Relaxed structures from a DFT study of the gas-phase ligand exchange MoO2I2 + Si2H6 → MoH(O)2I + SiH3SiH2I

They can include metastable forms and fragments. Learned potentials proposed many of the starting structures.

The products' complex (6 H, 2 I, 1 Mo, 2 O and 2 Si atoms, singlet), relaxed in ωB97X-D3(BJ):
13
pbc="F F F"
Mo -1.221 -1.12 1.518
I -3.888 -0.986 1.6
I -1.792 1.252 0.043
O -0.796 -1.222 3.128
O -0.894 -2.556 0.735
Si 0.546 1.772 -0.604
H 0.195 -0.303 1.032
H 1.189 2.266 0.634
H 0.413 2.881 -1.58
Si 1.43 -0.202 -1.482
H 2.369 -0.808 -0.511
H 0.296 -1.109 -1.775
H 2.153 0.135 -2.737
